Relaxed structures from a DFT study of these cases:
- HfI4 adsorbed on a full inhibitor layer of trimethoxy(propyl)silane (bound by Si(nPr)(OMe)3 + H* → SiC5H13O2* + CH4O; 2.8 per nm²) on amorphous SiO2 with 4.1 OH per nm²
- the reaction O-H* + HfI4 → O-HfI3* + HI at a full inhibitor layer of trimethoxy(propyl)silane (bound by Si(nPr)(OMe)3 + H* → SiC5H13O2* + CH4O; 2.8 per nm²) on amorphous SiO2 with 4.1 OH per nm²
- the reaction O-[C5H13O2Si]* + HfI4 → O-HfI3* + [C5H13O2Si]I at a full inhibitor layer of trimethoxy(propyl)silane (bound by Si(nPr)(OMe)3 + H* → SiC5H13O2* + CH4O; 2.8 per nm²) on amorphous SiO2 with 4.1 OH per nm²
- HfI4 adsorbed on a full inhibitor layer of trimethoxy(propyl)silane (bound by Si(nPr)(OMe)3 + H* → SiC5H13O2* + CH4O; 2.8 per nm²), less one molecule per cell, on amorphous SiO2 with 4.1 OH per nm²
- the reaction O-H* + HfI4 → O-HfI3* + HI at a full inhibitor layer of trimethoxy(propyl)silane (bound by Si(nPr)(OMe)3 + H* → SiC5H13O2* + CH4O; 2.8 per nm²), less one molecule per cell, on amorphous SiO2 with 4.1 OH per nm²
- the reaction O-[C5H13O2Si]* + HfI4 → O-HfI3* + [C5H13O2Si]I at a full inhibitor layer of trimethoxy(propyl)silane (bound by Si(nPr)(OMe)3 + H* → SiC5H13O2* + CH4O; 2.8 per nm²), less one molecule per cell, on amorphous SiO2 with 4.1 OH per nm²

They can include metastable forms and reference structures, such as a clean host or a free molecule. Learned potentials proposed many of the starting structures, and made any amorphous part.

A slab (C20H60HfI4O68Si33), relaxed in r2SCAN+rVV10 with the first 34 atoms held:
186
Lattice="12.0481 0 0 -0.1842 12.0409 0 0 0 32.5" pbc="T T F"
H 6.495 8.504 6
H 1.397 2.37 6.221
H 5.891 4.253 6.189
H 11.44 11.547 6.236
O 0.269 11.591 6.618
O 0.771 2.226 6.933
O 8.161 3.645 7.092
H 10.633 4.226 7.212
Si 6.606 3.958 7.436
Si 6.571 8.685 7.449
Si 0.771 0.764 7.654
O 7.192 10.182 7.744
H 2.94 4.14 7.884
Si 9.444 3.98 8.027
O 5.941 2.668 8.148
O 7.549 7.546 8.092
O 5.076 8.57 8.086
O 2.237 0.405 8.21
O 6.488 5.182 8.481
O 9.145 0.083 8.704
O 11.695 0.874 8.784
O 9.067 5.368 8.81
O 3.884 10.753 8.875
O 9.703 2.679 8.951
Si 7.654 6.183 8.968
Si 7.948 10.878 9.001
Si 3.326 0.06 9.347
Si 10.2 1.178 9.301
Si 4.285 9.267 9.312
O 8.806 9.659 9.647
O 2.968 8.441 9.835
O 6.863 11.426 10.101
O 5.329 9.28 10.562
O 2.308 11.819 10.685
Si 3.014 4.306 9.326
O 3.035 5.9 9.469
O 4.469 1.161 9.66
Si 5.357 2.514 9.657
O 4.37 3.737 9.993
O 1.785 3.623 10.135
O 7.321 6.462 10.52
Si 2.851 7.026 10.581
O 6.539 2.624 10.763
O 10.353 1.104 10.906
Si 9.192 9.484 11.22
O 1.401 6.778 11.276
O 10.657 10.069 11.491
O 11.737 3.291 11.568
O 4.122 7.046 11.604
O 9.037 3.189 11.742
Si 1.309 3.337 11.657
O 9.026 7.969 11.735
Si 7.11 11.49 11.717
Si 10.448 2.379 11.906
Si 4.991 8.4 11.922
Si 7.599 2.452 11.973
Si 7.695 7.065 11.969
Si 1.988 0.316 12.114
O 7.945 0.876 12.052
O 8.16 10.349 12.102
O 1.983 1.949 12.192
O 0.293 11.884 12.347
O 6.419 7.938 12.523
O 1.739 4.583 12.638
Si 1.183 6.12 12.751
Si 11.377 10.682 12.801
O 5.89 11.299 12.769
O 4.021 9.281 12.871
O 8.032 5.914 13.027
O 2.726 11.638 13.232
O 0.199 9.424 13.335
O 10.679 1.916 13.432
O 7.043 2.838 13.438
O 11.743 6.059 13.396
O 1.922 7.23 13.698
Si 3.344 10.309 13.924
O 10.322 11.351 13.851
H 10.022 3.916 14.3
Si 1.109 8.523 14.322
H 5.378 4.87 14.434
Si 5.899 11.375 14.414
Si 10.216 0.786 14.505
H 4.411 3.377 14.482
Si 8.565 5.645 14.545
O 9.179 4.148 14.698
H 3.627 4.944 14.75
Si 7.3 2 14.827
H 1.173 2.203 14.84
O 2.269 9.513 14.839
O 6.135 0.867 14.865
O 8.676 1.129 14.859
C 4.54 4.371 14.923
Si 11.317 6.49 14.937
O 9.732 6.745 14.871
H 4.399 7.741 14.891
O 4.477 10.81 14.942
O 7.028 10.457 15.113
H 2.702 1.38 15.254
O 0.078 7.848 15.37
H 9.714 9.332 15.364
C 1.941 2.081 15.611
O 7.378 5.743 15.613
H 2.411 3.049 15.786
H 6.98 6.632 15.759
O 11.061 0.961 15.85
O 11.744 5.304 15.942
C 4.755 7.726 15.921
O 6.147 8.038 15.958
O 7.061 2.917 16.11
O 4.749 4.297 16.329
H 4.623 6.721 16.32
Si 6.872 9.445 16.407
C 9.587 9.499 16.432
H 4.171 8.435 16.511
H 9.65 10.571 16.632
O 0.377 11.087 16.606
O 1.379 1.634 16.835
O 8.342 8.972 16.882
Si 0.137 0.589 16.972
H 2.236 6.588 16.982
H 10.382 8.984 16.967
Si 5.866 3.407 17.123
H 4.75 1.218 17.196
H 9.38 2.829 17.314
H 0.995 9.267 17.306
H 2.254 10.521 17.302
H 9.023 4.554 17.43
C 1.194 10.323 17.487
H 4.895 10.411 17.514
Si 11.722 5.23 17.593
H 1.753 4.119 17.692
H 9.028 0.225 17.786
C 5.935 10.22 17.803
C 5.094 1.94 17.947
C 9.508 3.717 17.934
H 3.389 5.801 18.032
C 2.364 6.18 17.994
O 10.958 6.631 17.973
H 6.365 11.21 17.994
O 10.9 3.947 18.145
H 7.489 6.081 18.137
H 5.723 6.201 18.085
C 1.395 5.014 18.212
H 3.124 2.737 18.262
O 6.474 4.284 18.347
H 5.878 1.428 18.523
H 0.971 10.54 18.537
C 6.562 5.679 18.551
C 11.623 0.737 18.721
H 2.874 8.124 18.833
C 9.156 0.105 18.866
H 11.275 1.764 18.868
C 3.935 2.332 18.868
H 9.025 3.559 18.901
H 5.515 8.402 18.896
H 10.621 10.765 18.856
H 3.057 0.364 19.032
C 2.194 7.289 19.024
H 1.174 7.68 19.022
H 9.526 7.65 19.008
C 5.981 9.375 19.084
C 10.304 6.909 19.202
H 8.268 11.386 19.211
C 10.402 11.77 19.233
H 0.495 0.668 19.315
H 8.875 1.059 19.325
H 1.368 4.736 19.273
H 7.024 9.161 19.343
H 4.25 3.14 19.539
H 6.537 5.866 19.628
H 9.84 6.01 19.621
C 3.4 1.168 19.689
H 11.011 7.312 19.933
H 2.406 6.913 20.028
H 4.239 10.254 20.029
H 4.174 0.757 20.341
H 2.559 1.474 20.316
C 5.288 10.051 20.259
H 10.475 11.702 20.323
H 5.764 11.008 20.49
H 5.324 9.433 21.158
I 6.694 2.812 21.502
I 10.979 2.778 21.88
I 8.452 11.215 22.827
Hf 8.715 1.839 22.921
I 8.506 2.645 25.451

A slab (C20H60HfI4O68Si33), relaxed in r2SCAN+rVV10 with the first 34 atoms held:
186
Lattice="12.0481 0 0 -0.1842 12.0409 0 0 0 32.5" pbc="T T F"
H 6.495 8.504 6
H 1.397 2.37 6.221
H 5.891 4.253 6.189
H 11.44 11.547 6.236
O 0.269 11.591 6.618
O 0.771 2.226 6.933
O 8.161 3.645 7.092
H 10.633 4.226 7.212
Si 6.606 3.958 7.436
Si 6.571 8.685 7.449
Si 0.771 0.764 7.654
O 7.192 10.182 7.744
H 2.94 4.14 7.884
Si 9.444 3.98 8.027
O 5.941 2.668 8.148
O 7.549 7.546 8.092
O 5.076 8.57 8.086
O 2.237 0.405 8.21
O 6.488 5.182 8.481
O 9.145 0.083 8.704
O 11.695 0.874 8.784
O 9.067 5.368 8.81
O 3.884 10.753 8.875
O 9.703 2.679 8.951
Si 7.654 6.183 8.968
Si 7.948 10.878 9.001
Si 3.326 0.06 9.347
Si 10.2 1.178 9.301
Si 4.285 9.267 9.312
O 8.806 9.659 9.647
O 2.968 8.441 9.835
O 6.863 11.426 10.101
O 5.329 9.28 10.562
O 2.308 11.819 10.685
Si 3.015 4.301 9.327
O 3.036 5.896 9.464
O 4.47 1.16 9.66
Si 5.358 2.512 9.658
O 4.373 3.737 9.994
O 1.79 3.615 10.14
O 7.302 6.468 10.513
Si 2.857 7.023 10.575
O 6.535 2.616 10.771
O 10.353 1.109 10.905
Si 9.188 9.474 11.22
O 1.41 6.777 11.272
O 10.658 10.041 11.5
O 11.734 3.295 11.57
O 4.127 7.043 11.599
O 9.034 3.18 11.734
Si 1.302 3.329 11.659
O 9.015 7.958 11.734
Si 7.109 11.485 11.717
Si 10.447 2.382 11.919
Si 4.988 8.4 11.92
Si 7.602 2.447 11.976
Si 7.678 7.062 11.962
Si 1.983 0.304 12.117
O 7.94 0.869 12.064
O 8.16 10.344 12.101
O 1.966 1.937 12.198
O 0.299 11.845 12.353
O 6.414 7.942 12.528
O 1.745 4.575 12.637
Si 1.196 6.114 12.742
Si 11.379 10.65 12.811
O 5.887 11.289 12.768
O 4.016 9.275 12.872
O 7.993 5.893 13.007
O 2.727 11.633 13.238
O 10.709 1.859 13.416
O 7.055 2.834 13.447
O 11.75 6.075 13.369
O 0.193 9.387 13.351
O 1.941 7.211 13.702
Si 3.344 10.303 13.928
O 10.328 11.312 13.87
Si 1.121 8.497 14.329
H 5.399 4.892 14.412
Si 5.903 11.361 14.411
Si 10.232 0.761 14.499
H 4.424 3.407 14.503
O 9.257 4.175 14.534
Si 8.568 5.65 14.507
Si 7.315 1.986 14.827
H 3.654 4.984 14.756
O 9.716 6.777 14.823
O 2.271 9.5 14.844
O 6.154 0.85 14.874
O 8.697 1.127 14.869
H 1.146 2.322 14.882
C 4.565 4.408 14.924
Si 11.295 6.491 14.894
H 4.422 7.709 14.924
O 4.48 10.803 14.945
H 10.033 4.07 15.096
O 7.034 10.433 15.097
H 2.665 1.445 15.215
O 0.098 7.804 15.382
H 9.746 9.323 15.36
C 1.929 2.144 15.627
O 7.402 5.741 15.603
H 2.427 3.089 15.842
H 7.005 6.627 15.77
O 11.077 0.94 15.85
O 11.625 5.262 15.906
C 4.758 7.743 15.962
O 6.155 8.032 16.007
O 7.084 2.915 16.107
O 4.799 4.357 16.328
H 4.598 6.764 16.414
Si 6.898 9.444 16.409
C 9.615 9.489 16.428
H 4.179 8.496 16.5
H 9.68 10.56 16.628
O 0.425 11.085 16.612
O 1.385 1.647 16.841
O 8.369 8.962 16.872
Si 0.16 0.583 16.969
H 10.408 8.973 16.966
Si 5.9 3.444 17.119
H 4.746 1.278 17.192
H 2.205 6.861 17.193
H 9.495 2.638 17.278
H 9.036 4.351 17.288
H 1.107 9.292 17.322
H 2.325 10.586 17.297
C 1.273 10.355 17.492
Si 11.637 5.231 17.561
H 4.934 10.378 17.558
H 9.067 0.192 17.779
C 9.546 3.566 17.849
H 1.888 4.47 17.779
C 5.995 10.258 17.807
C 5.094 1.996 17.945
O 10.763 6.569 17.914
H 6.379 11.278 17.924
H 6.107 6.302 17.951
O 10.913 3.886 18.107
H 7.815 5.92 18.184
C 2.005 6.585 18.236
H 3.123 2.803 18.251
O 6.524 4.305 18.346
C 1.284 5.236 18.277
H 5.866 1.473 18.528
C 6.803 5.681 18.515
H 1.051 10.576 18.542
H 3.971 5.783 18.636
H 1.352 7.37 18.631
C 11.652 0.713 18.724
H 9.023 3.433 18.799
C 9.19 0.067 18.86
H 11.304 1.737 18.886
C 3.933 2.399 18.861
H 10.664 10.737 18.853
H 3.062 0.428 19.033
C 3.307 6.557 19.023
H 3.829 7.515 18.976
H 5.79 8.459 18.993
H 9.571 7.711 19.109
C 6.144 9.487 19.125
C 10.335 6.939 19.216
H 8.304 11.343 19.196
C 10.436 11.74 19.232
H 0.527 0.639 19.31
H 8.901 1.016 19.324
H 1.189 4.898 19.317
H 7.206 9.399 19.377
H 4.25 3.208 19.529
H 6.704 5.916 19.579
C 3.396 1.239 19.687
H 9.905 6.086 19.752
H 11.169 7.339 19.802
H 4.325 10.22 20.049
H 3.115 6.334 20.076
H 4.166 0.836 20.348
H 2.548 1.546 20.304
C 5.392 10.143 20.275
H 10.505 11.671 20.322
H 5.763 11.156 20.451
H 5.502 9.579 21.204
I 6.677 2.941 21.539
I 10.976 2.835 21.824
I 8.43 11.313 22.818
Hf 8.716 1.937 22.911
I 8.568 2.742 25.445

A slab (C20H60HfI4O68Si33), relaxed in r2SCAN+rVV10 with the first 34 atoms held:
186
Lattice="12.0481 0 0 -0.1842 12.0409 0 0 0 32.5" pbc="T T F"
H 6.495 8.504 6
H 1.397 2.37 6.221
H 5.891 4.253 6.189
H 11.44 11.547 6.236
O 0.269 11.591 6.618
O 0.771 2.226 6.933
O 8.161 3.645 7.092
H 10.633 4.226 7.212
Si 6.606 3.958 7.436
Si 6.571 8.685 7.449
Si 0.771 0.764 7.654
O 7.192 10.182 7.744
H 2.94 4.14 7.884
Si 9.444 3.98 8.027
O 5.941 2.668 8.148
O 7.549 7.546 8.092
O 5.076 8.57 8.086
O 2.237 0.405 8.21
O 6.488 5.182 8.481
O 9.145 0.083 8.704
O 11.695 0.874 8.784
O 9.067 5.368 8.81
O 3.884 10.753 8.875
O 9.703 2.679 8.951
Si 7.654 6.183 8.968
Si 7.948 10.878 9.001
Si 3.326 0.06 9.347
Si 10.2 1.178 9.301
Si 4.285 9.267 9.312
O 8.806 9.659 9.647
O 2.968 8.441 9.835
O 6.863 11.426 10.101
O 5.329 9.28 10.562
O 2.308 11.819 10.685
Si 3.018 4.302 9.327
O 3.05 5.898 9.459
O 4.471 1.159 9.659
Si 5.361 2.51 9.661
O 4.374 3.734 9.994
O 1.79 3.626 10.144
O 7.3 6.468 10.512
Si 2.864 7.022 10.572
O 6.534 2.615 10.78
O 10.35 1.107 10.905
Si 9.184 9.47 11.219
O 1.415 6.776 11.262
O 10.655 10.041 11.488
O 11.732 3.289 11.567
O 4.129 7.044 11.599
O 9.035 3.173 11.745
Si 1.299 3.332 11.661
O 9.013 7.954 11.734
Si 7.106 11.481 11.717
Si 10.449 2.374 11.924
Si 4.988 8.402 11.923
Si 7.603 2.441 11.985
Si 7.675 7.059 11.963
Si 1.98 0.309 12.113
O 7.942 0.863 12.064
O 8.156 10.339 12.102
O 1.971 1.942 12.196
O 0.291 11.859 12.333
O 6.415 7.945 12.527
O 1.729 4.579 12.644
Si 1.186 6.121 12.731
Si 11.388 10.65 12.79
O 5.883 11.291 12.769
O 4.016 9.273 12.882
O 7.978 5.883 13.005
O 2.713 11.628 13.235
O 11.725 6.11 13.323
O 0.227 9.396 13.303
O 10.72 1.847 13.418
O 7.066 2.817 13.464
O 1.932 7.207 13.701
Si 3.336 10.304 13.93
O 10.345 11.295 13.867
Si 1.119 8.505 14.312
Si 5.899 11.348 14.413
Si 10.254 0.742 14.5
O 9.263 4.184 14.542
H 5.369 4.899 14.467
Si 8.553 5.649 14.506
H 4.463 3.373 14.571
Si 7.342 1.963 14.838
Si 11.271 6.517 14.85
O 9.692 6.792 14.804
O 2.264 9.502 14.848
O 6.178 0.831 14.893
O 8.718 1.096 14.868
H 1.232 2.155 14.882
H 3.633 4.912 14.866
O 4.466 10.815 14.947
C 4.574 4.375 15
H 4.26 7.634 15.032
H 10.025 4.092 15.125
O 7.007 10.385 15.084
H 2.751 1.292 15.246
O 0.066 7.831 15.345
H 9.755 9.4 15.411
C 2.002 1.985 15.642
O 7.391 5.73 15.605
O 11.105 0.915 15.849
H 6.949 6.596 15.751
H 2.488 2.935 15.861
O 11.625 5.29 15.854
C 4.661 7.714 16.043
O 6.059 7.994 15.98
O 7.144 2.886 16.129
O 4.854 4.322 16.394
Si 6.85 9.38 16.381
C 9.548 9.475 16.477
H 4.521 6.758 16.552
H 4.122 8.499 16.577
O 0.319 10.973 16.663
O 1.443 1.488 16.847
O 8.315 8.832 16.792
H 9.525 10.531 16.757
Si 0.153 0.505 16.984
H 10.34 8.972 17.027
H 4.836 1.238 17.209
Si 5.973 3.407 17.157
H 9.704 2.805 17.381
H 9.273 4.526 17.435
H 2.164 4.703 17.371
H 1.909 6.431 17.444
H 0.883 9.151 17.406
H 2.182 10.368 17.358
Si 11.842 5.346 17.493
C 1.118 10.206 17.558
H 4.949 10.414 17.555
H 9.014 0.319 17.833
C 5.999 10.215 17.799
C 1.587 5.478 17.889
O 11.009 6.685 17.926
H 6.45 11.204 17.938
C 5.169 1.95 17.974
C 9.797 3.724 17.963
H 6.013 6.224 18.034
H 7.762 5.995 18.14
O 11.182 4.023 18.168
H 3.197 2.774 18.271
O 6.632 4.27 18.365
C 6.802 5.664 18.539
H 5.935 1.424 18.561
H 0.912 10.46 18.602
C 11.651 0.709 18.736
C 9.152 0.223 18.915
H 11.375 1.757 18.882
C 3.992 2.332 18.879
H 9.311 3.584 18.931
H 10.537 10.792 18.915
H 3.102 0.363 18.965
H 9.508 7.56 18.995
H 5.65 8.417 18.953
H 4.062 5.329 19.071
C 6.101 9.406 19.099
C 10.403 6.963 19.178
H 0.523 0.587 19.32
H 3.485 6.975 19.333
H 7.156 9.219 19.326
H 8.224 11.559 19.293
C 10.378 11.815 19.275
H 8.932 1.202 19.35
C 1.928 5.469 19.384
H 4.307 3.107 19.586
C 3.356 5.933 19.643
H 6.758 5.879 19.61
C 3.43 1.149 19.652
H 10.118 6.043 19.701
H 1.784 4.457 19.776
H 11.087 7.532 19.815
H 1.232 6.11 19.939
H 4.369 10.256 20.088
H 4.186 0.721 20.315
H 2.572 1.442 20.264
C 5.433 10.096 20.28
H 10.457 11.763 20.365
H 5.883 11.076 20.462
H 3.623 5.862 20.7
H 5.528 9.508 21.195
I 6.768 2.941 21.521
I 11.067 2.982 21.818
Hf 8.83 2.08 22.952
I 8.597 11.454 23.002
I 8.653 3.023 25.436

A slab (C20H60HfI4O68Si33), relaxed in r2SCAN+rVV10 with the first 34 atoms held:
186
Lattice="12.0481 0 0 -0.1842 12.0409 0 0 0 32.5" pbc="T T F"
H 6.495 8.504 6
H 1.397 2.37 6.221
H 5.891 4.253 6.189
H 11.44 11.547 6.236
O 0.269 11.591 6.618
O 0.771 2.226 6.933
O 8.161 3.645 7.092
H 10.633 4.226 7.212
Si 6.606 3.958 7.436
Si 6.571 8.685 7.449
Si 0.771 0.764 7.654
O 7.192 10.182 7.744
H 2.94 4.14 7.884
Si 9.444 3.98 8.027
O 5.941 2.668 8.148
O 7.549 7.546 8.092
O 5.076 8.57 8.086
O 2.237 0.405 8.21
O 6.488 5.182 8.481
O 9.145 0.083 8.704
O 11.695 0.874 8.784
O 9.067 5.368 8.81
O 3.884 10.753 8.875
O 9.703 2.679 8.951
Si 7.654 6.183 8.968
Si 7.948 10.878 9.001
Si 3.326 0.06 9.347
Si 10.2 1.178 9.301
Si 4.285 9.267 9.312
O 8.806 9.659 9.647
O 2.968 8.441 9.835
O 6.863 11.426 10.101
O 5.329 9.28 10.562
O 2.308 11.819 10.685
Si 3.021 4.299 9.319
O 3.059 5.892 9.453
O 4.476 1.155 9.662
Si 5.36 2.509 9.66
O 4.371 3.728 10.001
O 1.78 3.6 10.094
O 7.357 6.364 10.583
Si 2.85 7.02 10.559
O 6.538 2.614 10.78
O 10.345 1.093 10.908
O 1.373 6.766 11.197
Si 9.225 9.447 11.195
O 10.692 10.04 11.436
Si 1.309 3.329 11.62
O 11.741 3.277 11.555
O 4.112 7.043 11.594
O 9.044 7.918 11.633
O 9.053 3.177 11.716
Si 7.141 11.451 11.708
Si 10.46 2.369 11.913
Si 4.955 8.414 11.915
Si 7.625 2.442 11.963
Si 7.692 7.087 12.013
Si 1.981 0.315 12.115
O 7.916 0.855 12.083
O 8.216 10.333 12.091
O 1.972 1.946 12.169
O 0.289 11.868 12.355
O 6.423 8.024 12.461
O 1.756 4.594 12.559
Si 1.173 6.118 12.676
O 3.93 9.342 12.76
Si 11.358 10.662 12.768
O 5.943 11.166 12.764
H 4.369 2.89 13.252
O 0.146 9.415 13.346
O 2.724 11.68 13.255
O 10.678 1.877 13.432
O 11.766 5.996 13.379
O 7.975 6.237 13.388
O 7.172 2.869 13.456
O 1.889 7.266 13.589
O 10.259 11.312 13.788
Si 3.32 10.312 13.896
H 5.193 4.302 13.951
C 4.364 3.605 14.081
H 3.433 4.165 14.056
Si 1.084 8.513 14.291
O 8.908 8.466 14.385
H 8.225 9.148 14.35
Si 5.912 11.31 14.385
Si 10.221 0.735 14.484
O 6.174 0.808 14.77
Si 7.309 1.958 14.799
H 0.667 2.386 14.787
Si 8.539 6.935 14.789
O 2.237 9.518 14.801
O 8.7 1.124 14.892
O 4.5 10.749 14.901
H 2.283 1.631 14.968
Si 11.525 6.299 14.981
O 9.942 6.24 15.194
I 4.487 7.086 15.158
O 7.081 10.487 15.192
O 4.443 2.886 15.3
O 0.104 7.779 15.344
C 1.557 2.311 15.416
H 2.005 3.297 15.492
H 10.405 3.362 15.635
H 6.006 6.746 15.718
O 11.061 0.735 15.84
O 0.233 5.219 15.92
H 10.136 10.087 15.956
O 6.977 2.872 16.085
O 7.626 6.834 16.145
H 9.088 4.212 16.483
Si 5.413 3.1 16.582
C 9.889 3.484 16.592
O 1.214 1.88 16.736
O 0.693 11.226 16.678
H 10.532 8.582 16.793
Si 7.394 10.311 16.794
H 9.45 2.537 16.896
C 9.997 9.519 16.873
Si 0.182 0.645 16.971
H 3.208 4.455 16.971
O 8.593 9.206 17.037
H 2.104 9.82 17.114
O 5.287 4.621 17.164
H 7.425 0.697 17.326
H 4.839 10.78 17.257
H 4.225 9.121 17.364
Si 11.895 5.052 17.531
O 6.276 9.294 17.485
H 5.072 0.876 17.579
O 10.8 3.869 17.603
C 3.964 4.87 17.646
C 1.666 10.702 17.574
H 3.812 5.943 17.712
H 10.334 10.075 17.746
H 8.78 12.022 17.69
H 3.705 1.936 17.773
H 1.123 7.536 17.826
C 4.953 9.822 17.763
H 2.461 11.432 17.772
C 7.698 11.846 17.759
C 4.801 1.901 17.859
O 11.327 6.548 17.951
Hf 7.552 7.412 18.127
H 1.623 3.677 18.513
C 0.23 7.486 18.458
H 11.812 8.467 18.48
H 1.208 10.414 18.526
H 3.837 4.441 18.64
C 11.575 0.741 18.695
H 10.834 1.548 18.736
C 1.127 4.613 18.777
H 1.896 5.386 18.834
H 4.838 9.935 18.837
H 10.848 11.852 18.914
I 8.178 4.947 19.12
C 7.274 11.692 19.235
C 5.218 2.191 19.306
H 6.209 11.912 19.305
H 6.288 2.015 19.423
H 5.092 3.252 19.533
H 0.525 7.23 19.479
H 1.08 1.923 19.603
H 7.391 10.658 19.569
H 1.356 0.209 19.748
C 0.576 0.973 19.793
H 8.322 1.571 19.804
I 5.321 7.271 19.81
H 4.509 0.297 20.122
H 11.797 3.652 20.14
I 9.168 8.515 20.137
C 8.247 0.547 20.179
C 0.451 4.489 20.156
H 9.26 0.165 20.307
C 4.429 1.371 20.318
H 3.368 1.625 20.271
H 11.884 5.373 20.36
H 2.083 3.421 21.11
H 7.779 0.58 21.165
C 12.016 0.974 21.189
H 4.773 1.55 21.339
H 11.232 1.731 21.277
C 1.468 4.31 21.274
H 2.145 5.167 21.325
H 11.566 0.005 21.417
H 0.722 1.181 21.951
H 0.982 4.206 22.246

A slab (C20H59HfI3O68Si33), relaxed in r2SCAN+rVV10 with the first 34 atoms held:
184
Lattice="12.0481 0 0 -0.1842 12.0409 0 0 0 32.5" pbc="T T F"
H 6.495 8.504 6
H 1.397 2.37 6.221
H 5.891 4.253 6.189
H 11.44 11.547 6.236
O 0.269 11.591 6.618
O 0.771 2.226 6.933
O 8.161 3.645 7.092
H 10.633 4.226 7.212
Si 6.606 3.958 7.436
Si 6.571 8.685 7.449
Si 0.771 0.764 7.654
O 7.192 10.182 7.744
H 2.94 4.14 7.884
Si 9.444 3.98 8.027
O 5.941 2.668 8.148
O 7.549 7.546 8.092
O 5.076 8.57 8.086
O 2.237 0.405 8.21
O 6.488 5.182 8.481
O 9.145 0.083 8.704
O 11.695 0.874 8.784
O 9.067 5.368 8.81
O 3.884 10.753 8.875
O 9.703 2.679 8.951
Si 7.654 6.183 8.968
Si 7.948 10.878 9.001
Si 3.326 0.06 9.347
Si 10.2 1.178 9.301
Si 4.285 9.267 9.312
O 8.806 9.659 9.647
O 2.968 8.441 9.835
O 6.863 11.426 10.101
O 5.329 9.28 10.562
O 2.308 11.819 10.685
Si 3.03 4.301 9.325
O 3.052 5.896 9.459
O 4.471 1.158 9.659
Si 5.363 2.504 9.65
O 4.391 3.737 9.992
O 1.813 3.604 10.137
O 7.343 6.357 10.576
Si 2.85 7.021 10.569
O 6.573 2.593 10.725
O 10.367 1.092 10.905
O 1.393 6.768 11.242
Si 9.219 9.451 11.201
O 10.685 10.026 11.487
O 11.774 3.261 11.569
O 4.121 7.044 11.594
O 9.044 7.911 11.591
O 9.087 3.188 11.675
Si 1.34 3.323 11.662
Si 7.144 11.471 11.707
Si 7.662 2.442 11.903
Si 10.481 2.369 11.909
Si 4.98 8.402 11.914
Si 7.71 7.075 11.996
Si 1.981 0.3 12.123
O 7.973 0.86 12.052
O 8.179 10.314 12.089
O 2.008 1.933 12.197
O 0.276 11.89 12.362
O 6.425 7.981 12.48
H 4.754 3.879 12.578
O 1.748 4.589 12.618
Si 1.179 6.122 12.723
Si 11.354 10.68 12.806
O 5.932 11.269 12.768
O 4.025 9.271 12.883
O 2.709 11.601 13.239
O 10.664 1.893 13.438
O 7.153 2.899 13.354
O 11.748 6.049 13.382
O 8.029 6.23 13.352
O 0.211 9.479 13.398
C 4.773 4.445 13.509
H 3.971 5.178 13.484
H 5.73 4.968 13.579
O 1.915 7.249 13.654
O 10.219 11.342 13.785
Si 3.348 10.289 13.941
Si 1.112 8.519 14.336
O 8.918 8.513 14.311
H 8.262 9.219 14.348
Si 5.899 11.43 14.391
Si 10.157 0.768 14.486
O 4.573 3.543 14.596
H 0.851 2.069 14.657
Si 8.516 6.994 14.749
O 6.117 0.934 14.791
Si 7.259 2.089 14.755
O 8.65 1.244 14.892
O 2.304 9.473 14.877
O 4.508 10.82 14.923
Si 11.49 6.342 14.987
H 4.659 6.739 15.148
H 2.47 1.499 15.151
O 9.909 6.304 15.219
O 7.079 10.612 15.18
C 1.641 2.164 15.407
H 2.004 3.191 15.389
O 0.082 7.816 15.359
H 3.39 5.581 15.618
O 10.978 0.715 15.849
H 10.667 3.27 15.796
O 6.886 3.153 15.906
O 0.226 5.257 15.892
C 4.264 6.136 15.971
O 7.498 6.957 16
Si 5.308 3.689 16.052
H 10.131 10.048 16.078
H 9.349 4.272 16.449
O 5.286 5.271 16.469
O 1.142 1.877 16.713
C 10.093 3.516 16.693
H 4.474 1.563 16.8
H 3.948 6.793 16.782
Si 7.305 10.387 16.796
O 0.601 11.237 16.759
H 10.356 8.494 16.899
Si 0.088 0.668 16.991
H 9.567 2.629 17.044
O 8.459 9.248 17.026
C 9.886 9.468 16.966
C 4.425 2.576 17.226
H 3.365 2.839 17.215
H 4.069 9.366 17.197
H 7.252 0.754 17.261
H 2.016 9.876 17.307
O 6.122 9.385 17.404
H 4.785 10.98 17.372
Si 0.016 5.126 17.54
H 8.813 0.115 17.682
O 10.96 3.953 17.73
C 4.824 9.946 17.718
C 1.598 10.808 17.679
C 7.552 11.943 17.747
H 0.241 8.441 17.762
H 2.4 11.55 17.768
Hf 7.249 7.37 17.941
H 10.206 9.969 17.878
O 11.459 6.574 18.023
H 1.812 3.7 18.323
H 2.361 5.366 18.346
C 0.208 7.647 18.509
H 10.611 1.572 18.62
C 1.501 4.721 18.562
C 11.425 0.843 18.687
H 5.989 2.336 18.705
C 4.921 2.563 18.673
H 1.236 7.339 18.72
H 1.171 10.631 18.672
H 4.672 9.898 18.793
I 7.976 4.921 18.892
H 10.776 11.93 18.971
H 4.252 0.548 19.119
H 4.822 3.565 19.104
C 7.115 11.861 19.223
H 6.032 11.982 19.269
I 4.87 7.075 19.415
H 11.803 8.033 19.424
C 4.148 1.561 19.518
H 3.083 1.794 19.51
H 0.846 2.204 19.457
H 7.333 10.873 19.634
H 7.885 1.872 19.66
C 0.331 1.304 19.796
H 1.108 0.553 19.97
C 7.97 0.872 20.093
C 1.12 4.828 20.056
I 8.68 8.437 20.119
H 9.031 0.653 20.213
H 0.214 4.244 20.243
H 0.852 5.861 20.292
H 4.488 1.55 20.556
H 3.145 4.934 20.827
H 10.873 2.35 20.944
H 2.45 3.316 20.87
C 2.223 4.375 21.001
H 7.523 0.898 21.088
C 11.652 1.599 21.1
H 11.174 0.702 21.499
H 0.29 1.976 21.862
H 1.931 4.526 22.042
